Relaxed structures: P6/mmm ZrB2(11-20) on Cmcm Ta3N5(110)

3 cells of ZrB2(11-20) on 1 of Ta3N5(110), with [1-100] along [1-10]; the film is strained by −0.1% and −3.5% in the plane and +1.0% along its normal. The learned potential PET-MAD placed the film on the substrate, for up to three pairs of terminations. DFT then relaxed up to 6 Å on each side of the interface, with the rest of the substrate held and the rest of the film rigid, and the same atoms of each slab alone.

The interface (48 B, 70 N, 42 Ta and 24 Zr atoms), relaxed in r2SCAN+rVV10:
184
Lattice="5.4743 0 0 0 10.272 0 0 0 50.4" pbc="T T F"
N 0.017 5.902 6.963
N 0.022 9.509 6.966
N 0.725 2.568 7.267
Ta 0.86 7.705 7.499
Ta 1.366 0.642 7.685
Ta 1.364 4.5 7.684
N 2.422 6.398 7.807
N 2.427 9.009 7.802
N 3.302 1.212 8.166
N 3.303 3.927 8.162
Ta 4.069 5.758 8.443
Ta 4.071 9.65 8.444
Ta 4.644 2.568 8.719
N 5.16 7.705 8.991
N 0.367 0.751 9.253
N 0.366 4.384 9.252
N 3.914 5.898 10.557
N 3.913 9.512 10.557
N 4.569 2.568 10.813
Ta 4.955 7.702 11.017
Ta 0.092 0.607 11.245
Ta 0.092 4.526 11.245
N 0.919 6.36 11.598
N 0.922 9.046 11.598
N 1.83 1.224 11.865
N 1.83 3.912 11.865
Ta 2.659 5.753 12.179
Ta 2.659 9.655 12.179
Ta 3.265 2.568 12.408
N 3.649 7.704 12.553
N 4.333 0.757 12.812
N 4.333 4.379 12.812
N 2.53 5.893 14.201
N 2.53 9.515 14.201
N 3.214 2.568 14.459
Ta 3.597 7.704 14.604
Ta 4.203 0.617 14.834
Ta 4.203 4.519 14.834
N 5.033 6.36 15.148
N 5.033 9.048 15.148
N 0.459 1.224 15.488
N 0.459 3.912 15.488
Ta 1.289 5.753 15.802
Ta 1.289 9.655 15.802
Ta 1.895 2.568 16.032
N 2.278 7.704 16.177
N 2.962 0.757 16.435
N 2.962 4.379 16.435
N 1.159 5.893 17.824
N 1.159 9.515 17.824
N 1.843 2.568 18.083
Ta 2.226 7.704 18.228
Ta 2.832 0.617 18.457
Ta 2.832 4.519 18.457
N 3.662 6.36 18.771
N 3.662 9.048 18.771
N 4.563 1.224 19.112
N 4.563 3.912 19.112
Ta 5.392 5.753 19.426
Ta 5.392 9.655 19.426
Ta 0.524 2.568 19.655
N 0.907 7.704 19.8
N 1.591 0.757 20.059
N 1.591 4.379 20.059
N 5.263 5.893 21.447
N 5.263 9.515 21.447
N 0.472 2.568 21.706
Ta 0.856 7.704 21.851
Ta 1.462 0.617 22.081
Ta 1.462 4.519 22.081
N 2.291 6.36 22.394
N 2.291 9.048 22.394
N 3.192 1.224 22.735
N 3.192 3.912 22.735
Ta 4.021 5.753 23.049
Ta 4.021 9.655 23.049
Ta 4.627 2.568 23.278
N 5.011 7.704 23.423
N 0.221 0.757 23.682
N 0.221 4.379 23.682
N 3.892 5.893 25.071
N 3.892 9.515 25.071
N 4.576 2.568 25.33
Ta 4.959 7.704 25.475
Ta 0.091 0.617 25.704
Ta 0.091 4.519 25.704
N 0.922 6.363 26.036
N 0.922 9.045 26.035
N 1.814 1.202 26.373
N 1.815 3.934 26.371
Ta 2.653 5.783 26.709
Ta 2.653 9.624 26.71
Ta 3.209 2.568 26.856
N 3.687 7.705 27.084
N 4.299 0.708 27.259
N 4.3 4.427 27.259
N 2.57 5.924 28.779
N 2.568 9.482 28.781
N 3.293 2.569 28.861
Ta 4.213 0.741 29.221
Ta 4.219 4.396 29.22
Ta 3.655 7.7 29.164
N 0.627 1.154 29.485
N 0.63 3.988 29.488
N 5.02 6.297 29.891
N 5.017 9.111 29.888
Ta 1.312 5.63 30.446
Ta 1.304 9.786 30.434
Ta 1.424 2.57 30.687
N 3.055 0.948 31.014
N 3.055 4.191 31.015
N 2.789 7.696 30.963
Zr 4.144 6.048 32.095
Zr 4.143 9.358 32.097
Zr 4.149 2.568 32.224
B 2.298 0.837 32.325
B 0.528 0.879 32.324
B 0.528 4.259 32.325
B 2.299 4.3 32.328
B 2.154 7.704 32.27
B 0.461 7.703 32.395
B 5.071 0.849 33.84
B 5.071 4.287 33.841
Zr 1.401 5.996 33.84
B 3.236 7.703 33.821
Zr 1.401 9.411 33.837
B 3.27 0.838 33.856
Zr 1.425 2.567 33.864
B 3.27 4.297 33.858
B 5.034 7.703 33.853
B 2.335 0.848 35.447
B 2.335 4.287 35.448
Zr 4.156 5.997 35.445
B 2.322 7.704 35.432
Zr 4.156 9.41 35.445
B 0.509 0.848 35.459
Zr 4.163 2.567 35.453
B 0.509 4.287 35.46
B 0.493 7.704 35.469
B 3.251 0.851 37.049
B 5.074 0.851 37.043
Zr 1.424 2.567 37.045
B 3.251 4.283 37.05
B 5.074 4.283 37.043
Zr 1.425 5.995 37.05
B 3.245 7.704 37.046
B 5.069 7.704 37.044
Zr 1.425 9.412 37.049
B 0.512 0.856 38.644
B 2.334 0.855 38.644
Zr 4.16 2.567 38.644
B 0.512 4.28 38.644
B 2.334 4.279 38.644
Zr 4.16 5.991 38.644
B 0.512 7.704 38.644
B 2.334 7.703 38.644
Zr 4.16 9.415 38.644
B 3.246 0.855 40.228
B 5.075 0.854 40.226
Zr 1.423 2.567 40.248
B 3.246 4.279 40.228
B 5.075 4.278 40.226
Zr 1.423 5.991 40.248
B 3.246 7.703 40.228
B 5.075 7.702 40.226
Zr 1.423 9.415 40.248
Zr 4.16 2.566 41.827
Zr 4.16 5.99 41.827
Zr 4.16 9.414 41.827
B 0.521 0.854 41.855
B 2.326 0.854 41.854
B 0.521 4.278 41.855
B 2.326 4.278 41.854
B 0.521 7.702 41.855
B 2.326 7.702 41.854
B 3.3 0.853 43.337
B 5.022 0.855 43.335
B 3.3 4.277 43.337
B 5.022 4.279 43.335
B 3.3 7.701 43.337
B 5.022 7.703 43.335
Zr 1.424 2.565 43.487
Zr 1.424 5.989 43.487
Zr 1.424 9.413 43.487

The strained slab of P6/mmm ZrB2(11-20) alone (48 B and 24 Zr atoms), relaxed in r2SCAN+rVV10:
72
Lattice="5.4743 0 0 0 10.272 0 0 0 25.6" pbc="T T F"
Zr 4.244 2.563 7.124
Zr 4.244 5.988 7.124
Zr 4.244 9.411 7.124
B 0.641 0.851 7.299
B 2.373 0.852 7.299
B 0.641 4.275 7.299
B 2.373 4.276 7.299
B 0.64 7.699 7.299
B 2.373 7.699 7.299
B 3.345 0.851 8.78
B 5.143 0.851 8.78
Zr 1.507 2.563 8.796
B 3.345 4.275 8.78
B 5.143 4.276 8.78
Zr 1.507 5.988 8.796
B 3.345 7.699 8.78
B 5.143 7.699 8.78
Zr 1.507 9.412 8.796
B 0.589 0.851 10.405
B 2.425 0.852 10.405
Zr 4.244 2.563 10.407
B 0.589 4.276 10.405
B 2.425 4.276 10.405
Zr 4.244 5.987 10.408
B 0.589 7.699 10.405
B 2.425 7.699 10.405
Zr 4.244 9.412 10.408
B 3.33 0.852 11.999
B 5.158 0.852 11.999
Zr 1.507 2.564 12.013
B 3.33 4.276 11.999
B 5.158 4.276 11.999
Zr 1.507 5.988 12.013
B 3.33 7.699 11.999
B 5.158 7.699 11.999
Zr 1.507 9.412 12.013
B 0.596 0.852 13.596
B 2.418 0.852 13.596
Zr 4.244 2.563 13.596
B 0.596 4.276 13.596
B 2.418 4.276 13.596
Zr 4.244 5.987 13.596
B 0.596 7.7 13.596
B 2.418 7.699 13.596
Zr 4.244 9.412 13.596
B 3.33 0.851 15.18
B 5.159 0.85 15.178
Zr 1.507 2.563 15.2
B 3.33 4.275 15.18
B 5.159 4.274 15.178
Zr 1.507 5.987 15.2
B 3.33 7.699 15.18
B 5.159 7.698 15.178
Zr 1.507 9.411 15.2
B 0.605 0.85 16.807
B 2.41 0.851 16.806
Zr 4.244 2.562 16.779
B 0.605 4.274 16.807
B 2.41 4.275 16.806
Zr 4.244 5.986 16.779
B 0.605 7.698 16.807
B 2.41 7.699 16.806
Zr 4.244 9.41 16.779
B 3.384 0.849 18.289
B 5.106 0.851 18.287
B 3.384 4.273 18.289
B 5.106 4.275 18.287
B 3.384 7.697 18.289
B 5.106 7.699 18.287
Zr 1.508 2.561 18.439
Zr 1.508 5.985 18.439
Zr 1.508 9.409 18.439
